Relaxed structures from a DFT study of interstitial N in a stack of amorphous Al2O3 between TaN(001) electrodes with 4.8 more O per nm²

They can include metastable forms and reference structures, such as a clean host or a free molecule. Learned potentials proposed many of the starting structures, and made any amorphous part.

A periodic cell (Al74N66O123Ta65), relaxed in r2SCAN:
328
Lattice="11.2093 0 0 0 11.2093 0 0.498 0.6534 28.3626" pbc="T T T"
N 4.865 1.045 0.043
N 6.602 3.678 0.034
N 10.844 4.538 0.038
Ta 7.721 8.409 0.025
N 0.592 0.162 0.098
Ta 2.773 0.684 0.135
N 9.168 1.887 0.098
N 2.306 2.792 0.068
N 3.888 5.383 0.073
N 8.276 6.195 0.056
Ta 0.936 9.138 0.125
N 3.113 9.672 0.137
Ta 5.325 9.945 0.114
N 7.418 10.561 0.171
Ta 9.655 10.916 0.17
N 4.516 3.35 1.964
N 8.68 3.988 1.953
N 6.073 5.831 2.039
N 7.026 1.462 2.133
N 0.245 2.479 2.073
Ta 1.369 7.213 2.083
Ta 5.771 8.067 2.104
Ta 10.054 8.81 2.076
N 2.628 0.527 2.234
N 1.721 4.939 2.175
N 10.444 6.64 2.184
N 3.615 7.45 2.179
Ta 0.365 0.311 2.261
Ta 4.79 1.187 2.263
Ta 9.289 1.912 2.277
Ta 2.425 2.772 2.266
Ta 6.604 3.678 2.258
Ta 10.73 4.475 2.255
Ta 3.846 5.351 2.283
Ta 8.288 6.138 2.32
N 7.965 8.317 2.269
Ta 2.974 9.462 2.261
N 5.084 10.216 2.301
N 0.876 9.395 2.396
Ta 7.289 10.401 2.37
N 9.444 10.914 2.367
Ta 8.651 4.204 4.239
Ta 2.624 0.754 4.319
Ta 6.798 1.629 4.29
Ta 11.214 2.283 4.299
Ta 4.33 3.185 4.266
Ta 6.217 5.826 4.264
N 1.209 7.042 4.289
N 8.963 2.046 4.406
N 10.904 4.471 4.419
Ta 1.914 5.034 4.426
Ta 3.4 7.451 4.432
N 5.556 7.919 4.381
N 9.934 8.859 4.38
N 3.119 9.73 4.416
N 0.592 0.129 4.536
N 2.115 2.853 4.469
N 4.11 5.353 4.453
Ta 10.295 6.595 4.458
Ta 7.705 8.526 4.481
Ta 5.368 10.087 4.466
N 7.503 10.756 4.466
Ta 9.654 11.146 4.514
N 4.732 0.991 4.555
N 6.479 3.738 4.552
N 8.209 6.385 4.627
Ta 0.933 9.165 4.597
N 6.011 5.915 6.346
N 8.597 4.002 6.418
N 7.02 1.559 6.539
Ta 9.205 1.85 6.544
N 11.291 2.562 6.513
N 4.489 3.158 6.478
Ta 2.961 9.563 6.545
N 2.632 0.649 6.631
Ta 10.619 4.642 6.639
N 1.65 5.092 6.591
Ta 3.901 5.228 6.633
Ta 1.395 7.288 6.554
Ta 10.143 8.807 6.598
Ta 7.243 10.457 6.565
N 9.445 10.871 6.644
Ta 2.269 2.945 6.653
N 10.452 6.762 6.701
N 3.591 7.445 6.654
Ta 5.702 8.057 6.702
N 7.93 8.388 6.723
N 5.048 10.189 6.673
Ta 0.411 0.382 6.775
Ta 4.894 1.115 6.811
N 0.908 9.455 6.805
Ta 6.536 3.839 6.871
Ta 8.257 6.231 6.862
N 7.295 5.211 8.233
N 9.036 1.958 8.744
Ta 1.832 4.818 8.73
N 1.389 7.172 8.713
N 3.029 9.672 8.742
N 7.403 10.583 8.718
Ta 6.768 1.432 8.782
Ta 4.273 3.158 8.797
N 10.882 4.524 8.807
N 3.866 5.378 8.829
N 10.122 8.968 8.765
Ta 9.697 11.126 8.758
Ta 2.481 0.687 8.927
Ta 11.294 2.3 8.857
N 2.159 2.75 8.881
Ta 8.799 4.006 8.876
Ta 3.632 7.583 8.9
Ta 5.173 9.967 8.872
N 4.642 0.948 8.985
N 8.649 6.821 8.967
N 5.773 7.748 8.978
N 0.518 11.348 9.007
N 6.342 3.358 9.148
Ta 10.518 6.612 9.067
Ta 7.664 8.528 9.13
Ta 0.94 9.243 9.145
Ta 5.812 5.33 9.538
O 3.461 7.34 10.734
O 6.579 1.21 10.819
O 11.265 2.336 10.779
O 8.818 4.081 10.752
O 2.72 0.676 10.881
O 4.124 2.901 10.861
O 1.821 4.86 10.88
O 10.669 6.476 10.928
O 7.935 8.849 10.938
O 0.901 9.193 10.941
O 4.925 10.249 10.901
O 9.684 11.18 10.876
Al 4.67 1.018 10.992
O 6.032 5.217 11.361
Al 10.666 1.119 11.845
Al 2.855 3.701 11.798
Al 0.723 5.841 11.919
Al 8.927 9.917 11.867
Al 7.7 1.543 12.128
Al 9.622 3.913 12.275
Al 3.338 6.783 12.376
Al 4.27 9.598 12.41
O 9.355 2.158 12.562
O 1.586 7.201 12.721
Al 0.964 9.063 12.73
Al 2.434 0.711 12.755
O 4.386 0.95 12.775
Al 6.713 4.59 12.848
O 10.208 9.19 12.823
O 2.605 9.958 12.816
O 7.955 11.113 12.829
O 2.075 2.607 12.948
O 6.626 2.766 12.902
O 11.208 4.52 12.945
O 3.465 5.054 12.881
O 0.568 0.336 13.002
O 4.55 7.887 12.956
O 8.453 4.827 13.234
O 7.061 7.053 13.243
Al 5.438 1.866 13.878
Al 6.054 8.3 13.91
Al 8.448 6.409 14.019
O 5.188 9.942 13.986
Al 0.779 3.542 14.296
O 5.761 4.832 14.319
Al 3.985 4.53 14.542
O 10.04 7.071 14.463
Al 9.964 8.962 14.588
O 7.923 9.123 14.565
Al 7.944 10.972 14.6
O 0.623 9.247 14.663
O 2.651 0.406 14.791
O 4.258 2.719 14.844
O 6.634 0.987 14.878
Al 0.445 11.458 14.891
O 9.75 11.037 14.99
O 0.772 2 15.111
O 2.277 4.111 15.197
Al 3.9 10.379 15.182
Al 2.619 2.142 15.506
O 10.647 4.207 15.56
Al 6.053 6 15.608
O 4.017 6.103 15.612
O 7.832 6.224 15.634
Al 10.79 5.961 15.669
O 5.84 7.874 15.677
O 1.269 6.505 15.801
O 3.164 8.854 15.8
Al 1.494 8.3 15.894
Al 7.697 8.771 16.337
O 9.615 9.002 16.49
Al 6.329 0.684 16.611
O 7.658 10.641 16.585
O 4.785 11.014 16.619
Al 2.561 5.325 16.651
Al 4.258 7.729 16.658
O 0.388 11.108 16.701
Al 9.743 10.998 16.916
Al 9.749 3.425 16.956
O 8.136 4.053 17.078
O 9.944 6.31 17.176
O 9.654 1.678 17.253
O 2.554 1.851 17.268
O 6.103 5.472 17.293
O 3.976 4.238 17.354
Al 8.1 5.897 17.478
O 0.858 8.364 17.546
O 6.292 2.036 17.588
O 7.602 7.69 17.697
Al 10.349 7.922 17.725
Al 6.545 3.696 17.834
O 1.55 4.305 17.776
Al 1.558 0.479 17.916
O 3.163 6.819 17.888
O 4.97 8.77 18.01
Al 4.304 10.419 18.284
Al 2.983 3.241 18.429
O 2.607 10.414 18.385
O 10.21 3.875 18.679
Al 4.673 5.349 18.682
O 9.605 10.896 18.772
Al 1.857 7.655 18.875
Al 6.358 8.066 18.884
Al 10.011 1.446 18.996
Al 0.504 4.71 19.064
O 0.569 1.292 19.244
O 8.089 5.488 19.274
O 0.604 6.423 19.349
O 9.885 8.215 19.328
O 5.847 4.132 19.406
O 5.602 6.686 19.579
O 3.323 4.645 19.709
O 7.266 9.312 19.657
O 5.112 11.159 19.665
O 3.098 1.998 19.88
Al 9.018 9.668 20.014
Al 9.032 4.24 20.164
O 9.222 2.302 20.363
O 0.947 3.79 20.532
Al 6.611 5.473 20.521
O 1.577 8.406 20.451
Al 1.458 2.087 20.563
Al 11.043 7.629 20.601
Al 6.461 10.512 20.743
Al 4.38 1.164 20.994
O 8.188 10.97 21.077
O 10.078 5.322 21.26
O 7.622 4.237 21.373
Al 3.676 4.357 21.385
O 10.008 9.021 21.484
Al 8.719 1.273 21.713
O 4.981 5.504 21.714
O 5.928 0.666 21.831
O 7.687 6.829 21.795
O 5.877 9.144 21.838
Al 0.615 4.909 21.976
O 3.538 11.059 21.977
O 4.243 2.789 22.072
O 0.587 6.829 22.094
O 1.391 1.44 22.175
Al 1.759 8.19 22.315
O 10.164 0.609 22.539
O 2.37 4.938 22.532
Al 9.084 6.093 22.572
O 3.536 8.15 22.592
O 1.087 9.857 22.658
Al 10.535 10.08 22.732
Al 6.88 8.005 22.8
Al 4.466 9.732 22.788
O 7.72 2.06 22.946
Al 4.378 6.604 22.936
O 11.151 3.565 22.979
Al 7.455 3.787 23.035
Al 2.117 11.23 23.01
Al 11.191 1.859 23.314
Al 6.501 0.786 23.507
O 8.777 4.737 23.697
Al 4.546 3.037 23.832
O 5.84 7.02 23.818
O 9.8 7.156 23.855
O 5.994 4.117 23.951
O 7.803 8.829 24.018
O 5.602 10.341 24.062
O 1.588 7.849 24.321
O 5.138 1.516 24.428
O 3.887 5.717 24.386
O 3.176 10.336 24.366
O 1.068 0.816 24.537
O 2.886 3.176 24.546
Al 2.311 4.916 24.506
O 10.342 9.782 24.476
O 9.972 2.308 24.629
Al 10.23 4.091 24.568
O 0.494 5.25 24.583
Al 11.346 6.943 24.721
O 7.784 11.419 24.656
Al 5.565 5.546 25.053
Al 9.234 8.426 25.052
Al 6.989 9.922 25.24
Al 2.483 8.96 25.343
Al 4.508 11.304 25.345
Al 8.853 1.31 25.505
Al 2.082 1.999 25.565
Al 11.301 10.782 25.564
O 9.552 4.548 26.228
O 10.584 7.581 26.211
O 4.989 4.171 26.286
O 2.276 5.375 26.319
O 6.546 6.295 26.331
O 3.796 8.352 26.312
O 3.301 1.043 26.387
O 0.855 2.842 26.429
O 8.192 9.122 26.381
O 1.354 9.884 26.36
O 7.701 2.165 26.477
O 5.755 10.636 26.453
O 10.072 11.627 26.46
Ta 9.311 4.637 28.015
Ta 4.934 3.865 28.061
Ta 2.254 5.52 28.102
Ta 6.678 6.513 28.164
N 1.833 7.615 28.213
Ta 3.926 8.169 28.187
N 6.095 8.514 28.245
N 10.4 9.518 28.246
Ta 7.39 2.226 28.296
Ta 0.546 2.984 28.287
Ta 10.891 7.52 28.252

A periodic cell (Al74N66O123Ta65), relaxed in r2SCAN:
328
Lattice="11.2093 0 0 0 11.2093 0 0.498 0.6534 28.3626" pbc="T T T"
N 6.568 3.64 0.041
N 10.813 4.511 0.049
N 8.228 6.147 0.036
N 0.53 0.123 0.099
Ta 2.768 0.63 0.117
N 9.114 1.848 0.069
N 2.276 2.732 0.053
N 3.881 5.332 0.084
Ta 7.688 8.354 0.055
Ta 0.896 9.095 0.125
N 3.056 9.622 0.149
Ta 5.293 9.962 0.101
N 7.376 10.542 0.153
Ta 9.58 10.899 0.178
N 4.513 3.195 1.932
N 8.639 3.85 2.012
Ta 1.304 7.132 2.035
N 0.189 2.454 2.084
N 6.071 5.836 2.073
Ta 9.962 8.803 2.124
Ta 0.284 0.235 2.234
N 2.522 0.487 2.209
Ta 4.689 1.069 2.163
N 6.945 1.43 2.229
Ta 9.258 1.764 2.243
Ta 2.368 2.733 2.243
Ta 10.64 4.488 2.24
N 1.7 4.894 2.172
Ta 8.293 6.031 2.239
N 10.38 6.65 2.231
N 3.541 7.377 2.197
Ta 5.712 8.034 2.155
Ta 6.571 3.695 2.269
Ta 3.897 5.233 2.284
N 7.889 8.261 2.33
Ta 2.899 9.427 2.314
N 4.98 10.125 2.26
Ta 7.196 10.389 2.343
N 0.8 9.308 2.409
N 9.359 10.831 2.408
Ta 4.271 3.252 4.213
Ta 2.612 0.727 4.278
Ta 11.193 2.231 4.255
Ta 8.617 4.12 4.259
Ta 6.012 5.616 4.296
N 1.265 6.937 4.324
N 4.729 1.053 4.425
N 8.979 1.959 4.408
N 10.876 4.413 4.414
Ta 1.866 4.879 4.368
N 8.102 6.28 4.401
Ta 3.338 7.611 4.445
N 5.532 7.835 4.43
N 3.133 9.826 4.412
Ta 5.334 10.073 4.376
Ta 6.858 1.355 4.546
N 2.099 2.784 4.54
N 6.469 3.477 4.46
N 3.908 5.475 4.476
Ta 10.325 6.604 4.533
N 9.94 8.795 4.473
N 7.537 10.528 4.464
N 0.579 11.27 4.468
Ta 7.657 8.378 4.578
Ta 1 9.092 4.614
Ta 9.638 11.042 4.584
N 4.24 3.172 6.412
N 11.227 2.413 6.547
N 8.622 3.936 6.532
N 6.065 5.723 6.482
Ta 8.281 6.145 6.549
Ta 2.951 9.512 6.536
Ta 0.356 0.17 6.649
N 2.625 0.565 6.605
N 7.06 1.275 6.623
Ta 9.233 1.712 6.586
Ta 10.691 4.649 6.609
N 1.734 4.909 6.606
Ta 4.003 5.213 6.62
Ta 1.07 7.004 6.645
Ta 9.929 8.494 6.638
N 5.04 10.184 6.58
Ta 7.219 10.255 6.609
Ta 4.826 1.168 6.7
Ta 6.431 3.483 6.688
N 3.395 7.382 6.651
Ta 5.651 7.992 6.731
N 9.42 10.676 6.682
Ta 2.096 2.728 6.798
N 0.791 9.221 6.848
N 7.827 8.197 6.875
N 10.235 6.542 7.452
N 7.83 5.74 8.646
Ta 4.284 3.165 8.738
N 3.997 5.36 8.743
N 2.986 9.635 8.724
N 7.331 10.54 8.704
Ta 6.933 1.498 8.75
N 9.183 1.779 8.766
N 10.779 4.39 8.776
Ta 1.681 4.755 8.815
N 1.381 7.007 8.81
Ta 5.146 9.892 8.804
Ta 9.672 11.02 8.762
Ta 2.513 0.696 8.909
N 4.749 0.951 8.871
Ta 0.157 2.38 8.914
N 6.336 3.665 8.878
Ta 8.478 3.745 8.87
Ta 3.559 7.545 8.915
N 0.511 11.344 8.851
N 2.222 2.75 9.036
N 5.758 7.76 9.015
N 9.92 8.88 9.02
Ta 0.91 9.123 9.14
N 8.43 6.757 9.395
Ta 10.437 6.869 9.438
Ta 7.709 8.604 9.434
Ta 5.956 5.652 9.466
O 6.701 1.365 10.74
O 3.458 7.305 10.729
O 2.834 0.664 10.825
O 11.352 2.384 10.802
O 4.27 2.939 10.802
O 8.546 3.61 10.826
O 5.009 10.281 10.847
Al 4.809 1.043 10.921
O 1.864 4.833 10.892
O 0.929 9.272 10.943
O 9.786 11.272 10.892
O 10.505 5.876 11.173
O 7.827 9.047 11.209
O 6.098 5.375 11.26
Al 2.971 3.688 11.772
Al 10.741 1.22 11.92
Al 7.896 1.966 11.969
Al 0.823 5.784 12.044
Al 8.937 10.154 11.955
Al 9.773 4.14 12.096
Al 3.364 6.854 12.404
Al 4.366 9.687 12.384
Al 2.575 0.742 12.717
O 4.537 0.956 12.708
O 9.575 2.35 12.668
O 1.613 7.232 12.71
Al 0.964 9.342 12.727
Al 6.772 4.766 12.793
O 10.207 9.303 12.832
O 2.698 10.019 12.793
O 8.041 11.438 12.812
O 2.278 2.528 12.871
O 6.674 2.938 12.863
O 3.504 5.099 12.851
O 4.621 7.958 12.898
O 0.651 11.48 12.979
O 11.337 4.522 13.097
O 8.542 4.967 13.097
O 7.1 7.087 13.25
Al 5.534 1.952 13.804
Al 6.116 8.372 13.889
Al 8.511 6.47 14.006
O 5.247 9.996 13.983
O 5.787 4.942 14.268
Al 0.68 3.639 14.513
Al 4.022 4.581 14.509
O 10.071 7.168 14.49
O 7.918 9.26 14.532
Al 9.981 9.057 14.591
Al 7.984 11.144 14.551
O 0.654 9.346 14.67
O 2.732 0.446 14.769
O 4.328 2.783 14.787
O 6.663 1.104 14.896
Al 0.491 11.482 14.895
O 9.785 11.113 14.986
O 0.821 2.02 15.064
O 2.306 4.131 15.201
Al 3.958 10.416 15.173
Al 2.686 2.185 15.431
O 4.014 6.144 15.595
Al 6.106 6.064 15.579
O 7.886 6.218 15.614
O 5.87 7.919 15.644
O 10.627 4.278 15.679
Al 10.783 6.046 15.71
O 1.279 6.542 15.802
O 3.194 8.889 15.781
Al 1.521 8.342 15.873
Al 7.707 8.905 16.326
O 9.623 9.087 16.479
Al 6.34 0.77 16.61
Al 2.592 5.358 16.642
Al 4.287 7.754 16.635
O 7.697 10.752 16.599
O 4.831 11.046 16.615
O 0.401 11.176 16.706
Al 9.747 11.071 16.914
Al 9.701 3.483 17.032
O 8.097 4.109 17.128
O 2.592 1.901 17.22
O 9.939 6.396 17.201
O 9.655 1.736 17.287
O 6.101 5.58 17.282
O 4.018 4.284 17.365
Al 8.097 5.968 17.488
O 0.874 8.409 17.528
O 6.243 2.104 17.607
O 7.612 7.774 17.654
Al 10.354 8.011 17.718
Al 6.473 3.774 17.819
O 1.574 4.337 17.77
Al 1.592 0.543 17.894
O 3.186 6.851 17.892
O 4.985 8.803 17.985
Al 4.324 10.453 18.268
Al 3.01 3.269 18.41
O 2.628 10.466 18.362
O 10.209 3.958 18.706
Al 4.647 5.438 18.704
O 9.622 10.926 18.779
Al 1.862 7.693 18.869
Al 6.372 8.107 18.863
Al 10.028 1.461 19.021
Al 0.535 4.744 19.068
O 0.59 1.34 19.23
O 8.092 5.579 19.293
O 0.619 6.457 19.347
O 9.901 8.263 19.327
O 5.836 4.221 19.405
O 5.599 6.756 19.598
O 3.308 4.682 19.712
O 7.274 9.339 19.66
O 5.116 11.179 19.667
O 3.107 2.027 19.867
Al 9.022 9.701 20.021
Al 9.027 4.299 20.163
O 9.24 2.335 20.373
O 1.574 8.441 20.448
O 0.949 3.818 20.54
Al 6.611 5.531 20.527
Al 1.47 2.119 20.562
Al 11.044 7.65 20.598
Al 6.46 10.531 20.747
Al 4.377 1.177 20.991
O 8.185 11.002 21.076
O 10.072 5.356 21.276
O 7.612 4.262 21.362
Al 3.669 4.378 21.385
O 9.99 9.031 21.494
Al 8.72 1.302 21.714
O 4.964 5.532 21.715
O 5.919 0.68 21.836
O 7.669 6.839 21.812
O 5.874 9.162 21.84
Al 0.604 4.927 21.985
O 3.528 11.075 21.976
O 4.231 2.804 22.069
O 0.591 6.848 22.089
O 1.384 1.456 22.171
Al 1.751 8.211 22.314
O 10.154 0.618 22.545
O 2.359 4.946 22.542
Al 9.071 6.11 22.585
O 3.525 8.166 22.589
O 1.071 9.87 22.662
Al 10.518 10.087 22.743
Al 6.86 8.017 22.809
Al 4.455 9.744 22.782
O 7.712 2.075 22.949
Al 4.353 6.619 22.942
O 11.136 3.577 22.985
Al 7.44 3.803 23.022
Al 2.104 11.24 23.008
Al 11.184 1.868 23.314
Al 6.494 0.794 23.51
O 8.761 4.747 23.701
Al 4.53 3.04 23.833
O 5.816 7.032 23.824
O 5.976 4.128 23.938
O 9.791 7.165 23.863
O 7.79 8.827 24.032
O 5.59 10.346 24.06
O 1.577 7.855 24.324
O 5.129 1.521 24.43
O 3.863 5.728 24.392
O 3.161 10.333 24.363
O 1.05 0.816 24.535
O 2.867 3.171 24.547
Al 2.294 4.912 24.51
O 10.325 9.779 24.486
O 9.961 2.309 24.634
Al 10.212 4.094 24.575
O 0.477 5.256 24.595
Al 11.337 6.952 24.727
O 7.769 11.416 24.66
Al 5.54 5.55 25.043
Al 9.218 8.423 25.072
Al 6.973 9.917 25.248
Al 4.491 11.301 25.332
Al 2.475 8.957 25.352
Al 8.843 1.306 25.502
Al 2.059 1.999 25.572
Al 11.288 10.783 25.568
O 9.518 4.529 26.239
O 10.564 7.569 26.221
O 4.976 4.155 26.265
O 2.268 5.332 26.331
O 6.5 6.309 26.332
O 3.774 8.338 26.327
O 3.275 1.019 26.367
O 0.824 2.821 26.441
O 8.161 9.104 26.403
O 1.33 9.873 26.369
O 7.669 2.159 26.462
O 5.725 10.615 26.451
O 10.039 11.598 26.465
Ta 4.898 3.825 28.037
Ta 9.267 4.605 28.023
Ta 2.246 5.483 28.113
N 1.783 7.587 28.147
Ta 6.618 6.478 28.16
Ta 3.837 8.151 28.217
N 5.355 1.673 28.317
Ta 7.383 2.165 28.28
Ta 0.496 2.926 28.307
Ta 10.884 7.435 28.26
N 6.037 8.507 28.322
N 10.371 9.454 28.313

A periodic cell (Al74N65O123Ta65), relaxed in r2SCAN:
327
Lattice="11.2093 0 0 0 11.2093 0 0.498 0.6534 28.3626" pbc="T T T"
N 6.618 3.689 0.048
N 10.855 4.547 0.041
Ta 7.742 8.428 0.032
N 0.615 0.171 0.091
Ta 2.788 0.695 0.142
N 4.88 1.057 0.055
N 9.181 1.902 0.109
N 2.325 2.799 0.075
N 3.904 5.394 0.077
N 8.291 6.203 0.063
Ta 0.952 9.15 0.128
N 3.132 9.68 0.146
Ta 5.343 9.961 0.123
N 7.435 10.578 0.174
Ta 9.672 10.934 0.178
N 4.533 3.368 1.981
N 8.692 3.995 1.98
N 6.088 5.847 2.047
N 0.273 2.484 2.085
Ta 1.39 7.223 2.082
Ta 5.79 8.082 2.118
Ta 10.078 8.829 2.079
N 2.642 0.532 2.24
N 7.039 1.477 2.159
N 1.741 4.947 2.16
N 10.461 6.652 2.176
N 3.64 7.463 2.16
Ta 0.381 0.313 2.25
Ta 4.798 1.2 2.276
Ta 9.306 1.923 2.288
Ta 2.452 2.779 2.274
Ta 6.618 3.695 2.28
Ta 10.744 4.478 2.251
Ta 3.871 5.373 2.296
Ta 8.305 6.148 2.328
N 7.991 8.319 2.259
Ta 2.999 9.471 2.273
N 5.104 10.23 2.313
N 0.901 9.401 2.408
Ta 7.31 10.414 2.374
N 9.46 10.928 2.383
Ta 2.652 0.767 4.328
Ta 6.821 1.648 4.322
Ta 11.232 2.284 4.291
Ta 4.377 3.197 4.301
Ta 8.685 4.232 4.263
Ta 6.249 5.835 4.271
N 1.24 7.048 4.286
N 8.989 2.068 4.431
N 10.944 4.489 4.409
Ta 1.953 5.04 4.386
Ta 10.317 6.612 4.444
Ta 3.428 7.458 4.399
N 5.572 7.926 4.401
Ta 7.71 8.524 4.449
N 9.954 8.874 4.378
N 3.14 9.737 4.426
N 0.613 0.134 4.521
N 2.14 2.857 4.476
N 4.147 5.365 4.477
Ta 5.388 10.093 4.484
N 7.521 10.766 4.471
Ta 9.664 11.16 4.534
N 4.759 0.994 4.563
N 6.531 3.755 4.578
N 8.237 6.388 4.646
Ta 0.962 9.178 4.606
N 6.059 5.931 6.403
N 0.146 2.521 6.516
N 4.593 3.204 6.495
N 8.665 4.074 6.509
N 2.642 0.654 6.628
N 7.044 1.569 6.562
Ta 9.212 1.857 6.578
Ta 10.737 4.535 6.644
N 1.706 5.093 6.561
Ta 1.376 7.281 6.554
N 3.573 7.456 6.64
Ta 10.153 8.758 6.57
Ta 2.963 9.572 6.564
Ta 7.256 10.455 6.566
Ta 0.405 0.384 6.748
Ta 2.339 2.95 6.668
Ta 3.92 5.233 6.657
N 10.476 6.663 6.66
Ta 5.702 8.036 6.729
N 7.946 8.414 6.678
N 5.057 10.184 6.69
N 9.455 10.853 6.651
Ta 4.909 1.135 6.809
N 0.9 9.45 6.817
Ta 6.623 3.971 6.941
Ta 8.32 6.329 6.905
N 7.462 5.461 8.453
Ta 1.744 4.853 8.733
N 1.376 7.118 8.695
N 3.022 9.658 8.741
N 7.392 10.564 8.735
Ta 6.767 1.412 8.786
N 9.05 1.93 8.766
Ta 4.263 3.148 8.775
N 10.882 4.51 8.815
N 3.871 5.372 8.822
N 10.003 8.875 8.79
Ta 9.688 11.087 8.753
Ta 2.484 0.691 8.918
Ta 11.301 2.297 8.871
N 2.142 2.772 8.882
Ta 8.859 4.03 8.893
Ta 3.658 7.56 8.899
Ta 5.184 9.934 8.888
N 4.644 0.938 8.981
N 6.368 3.403 9.047
Ta 10.479 6.746 8.983
N 5.777 7.736 9.002
Ta 7.717 8.543 8.987
N 0.51 11.336 8.963
Ta 0.906 9.179 9.114
Ta 5.825 5.373 9.559
O 3.425 7.349 10.734
O 6.551 1.232 10.813
O 11.259 2.289 10.783
O 8.823 4.088 10.768
O 10.542 6.495 10.844
O 8.018 8.708 10.837
O 2.708 0.674 10.872
O 4.108 2.913 10.853
O 1.769 4.886 10.873
O 0.869 9.198 10.912
O 4.921 10.235 10.907
O 9.666 11.13 10.864
Al 4.645 1.023 10.986
O 6.038 5.192 11.369
Al 10.635 1.074 11.836
Al 2.817 3.709 11.775
Al 8.898 9.838 11.82
Al 0.61 5.861 11.857
Al 7.671 1.502 12.132
Al 9.581 3.885 12.302
Al 3.261 6.768 12.363
Al 4.231 9.564 12.392
O 9.323 2.121 12.553
Al 2.413 0.704 12.745
O 1.504 7.194 12.678
Al 0.923 9.068 12.707
O 4.36 0.95 12.767
O 10.185 9.168 12.812
O 2.573 9.948 12.796
O 7.923 11.05 12.791
O 2.041 2.611 12.928
O 6.612 2.738 12.911
O 11.164 4.522 12.921
Al 6.691 4.552 12.861
O 3.433 5.048 12.869
O 0.547 0.313 12.994
O 4.484 7.856 12.967
O 7.035 7.065 13.231
O 8.42 4.811 13.255
Al 5.41 1.848 13.878
Al 5.99 8.271 13.907
Al 8.412 6.41 14.016
O 5.154 9.92 13.968
Al 0.765 3.537 14.268
O 5.735 4.823 14.317
Al 3.958 4.524 14.528
O 10.012 7.057 14.454
Al 9.944 8.947 14.581
O 7.926 9.103 14.571
Al 7.931 10.942 14.573
O 0.599 9.24 14.655
O 2.634 0.399 14.78
O 4.234 2.711 14.838
O 6.617 0.952 14.855
Al 0.421 11.45 14.884
O 9.73 11.035 14.978
O 0.753 1.994 15.091
O 2.255 4.104 15.189
Al 3.88 10.37 15.174
Al 2.595 2.136 15.501
O 10.63 4.199 15.547
Al 6.022 5.988 15.613
O 3.994 6.09 15.61
O 7.801 6.222 15.632
Al 10.771 5.953 15.659
O 5.809 7.86 15.674
O 1.25 6.502 15.793
O 3.142 8.849 15.798
Al 1.471 8.296 15.888
Al 7.696 8.762 16.337
O 9.608 8.995 16.49
Al 6.321 0.668 16.597
Al 2.545 5.318 16.646
O 7.651 10.632 16.584
O 4.773 11.003 16.609
Al 4.236 7.726 16.66
O 0.369 11.105 16.694
Al 9.72 10.994 16.909
Al 9.738 3.423 16.952
O 8.123 4.05 17.076
O 9.927 6.306 17.167
O 9.641 1.675 17.251
O 2.533 1.846 17.263
O 6.087 5.462 17.295
O 3.961 4.229 17.353
Al 8.083 5.893 17.475
O 0.848 8.359 17.545
O 6.277 2.029 17.56
O 7.584 7.684 17.696
Al 10.34 7.913 17.726
Al 6.532 3.686 17.829
O 1.537 4.301 17.775
Al 1.54 0.474 17.91
O 3.15 6.812 17.886
O 4.953 8.767 18.011
Al 4.292 10.419 18.281
Al 2.969 3.234 18.427
O 2.595 10.415 18.38
O 10.199 3.875 18.675
Al 4.662 5.34 18.68
O 9.592 10.892 18.769
Al 1.848 7.651 18.873
Al 6.344 8.064 18.884
Al 9.999 1.441 18.993
Al 0.492 4.707 19.064
O 0.557 1.288 19.243
O 8.079 5.486 19.273
O 0.593 6.421 19.348
O 9.875 8.21 19.329
O 5.839 4.12 19.404
O 5.591 6.679 19.576
O 3.314 4.641 19.71
O 7.256 9.309 19.657
O 5.104 11.158 19.663
O 3.089 1.995 19.878
Al 9.01 9.665 20.013
Al 9.024 4.241 20.163
O 9.214 2.301 20.361
O 1.572 8.402 20.45
O 0.939 3.787 20.531
Al 6.601 5.466 20.517
Al 1.449 2.083 20.561
Al 11.037 7.628 20.602
Al 6.455 10.511 20.744
Al 4.376 1.164 20.994
O 8.183 10.967 21.078
O 10.074 5.321 21.261
O 7.616 4.239 21.374
Al 3.671 4.357 21.386
O 10.008 9.024 21.483
Al 8.717 1.271 21.712
O 4.978 5.502 21.714
O 5.926 0.667 21.83
O 7.69 6.834 21.8
O 5.876 9.146 21.845
Al 0.612 4.908 21.975
O 3.537 11.06 21.979
O 4.24 2.789 22.071
O 0.583 6.828 22.096
O 1.387 1.44 22.175
Al 1.759 8.189 22.316
O 10.162 0.611 22.541
O 2.367 4.938 22.534
Al 9.085 6.095 22.576
O 3.536 8.15 22.593
O 1.089 9.857 22.659
Al 10.536 10.082 22.733
Al 6.882 8.008 22.806
Al 4.465 9.734 22.795
O 7.72 2.061 22.945
Al 4.38 6.604 22.938
O 11.151 3.569 22.984
Al 7.456 3.788 23.037
Al 2.117 11.232 23.013
Al 11.19 1.861 23.318
Al 6.503 0.787 23.508
O 8.778 4.739 23.7
Al 4.547 3.038 23.831
O 5.842 7.02 23.821
O 9.802 7.157 23.862
O 5.995 4.119 23.954
O 7.806 8.833 24.024
O 5.607 10.344 24.067
O 1.591 7.85 24.325
O 5.141 1.519 24.429
O 3.89 5.717 24.387
O 3.181 10.338 24.367
O 1.072 0.819 24.541
Al 2.314 4.917 24.513
O 10.346 9.786 24.479
O 9.973 2.313 24.634
O 2.89 3.178 24.55
Al 10.232 4.095 24.574
O 0.496 5.252 24.594
Al 11.35 6.944 24.727
O 7.786 11.427 24.663
Al 5.569 5.549 25.059
Al 9.238 8.43 25.056
Al 6.995 9.928 25.248
Al 2.489 8.962 25.345
Al 4.515 11.308 25.351
Al 8.857 1.314 25.513
Al 2.086 2.002 25.572
Al 11.306 10.785 25.569
O 9.554 4.556 26.236
O 10.591 7.585 26.216
O 5.002 4.179 26.296
O 2.288 5.378 26.326
O 6.551 6.304 26.337
O 3.807 8.36 26.313
O 3.311 1.049 26.392
O 0.864 2.85 26.437
O 8.203 9.13 26.387
O 1.363 9.889 26.362
O 7.71 2.174 26.489
O 5.764 10.643 26.46
O 10.081 11.635 26.465
Ta 9.323 4.648 28.022
Ta 4.956 3.876 28.072
Ta 2.272 5.527 28.11
Ta 6.693 6.521 28.17
N 1.843 7.626 28.21
Ta 3.939 8.176 28.187
N 10.418 9.529 28.249
Ta 7.408 2.235 28.309
Ta 0.564 2.987 28.299
Ta 10.907 7.527 28.254
N 6.115 8.525 28.262
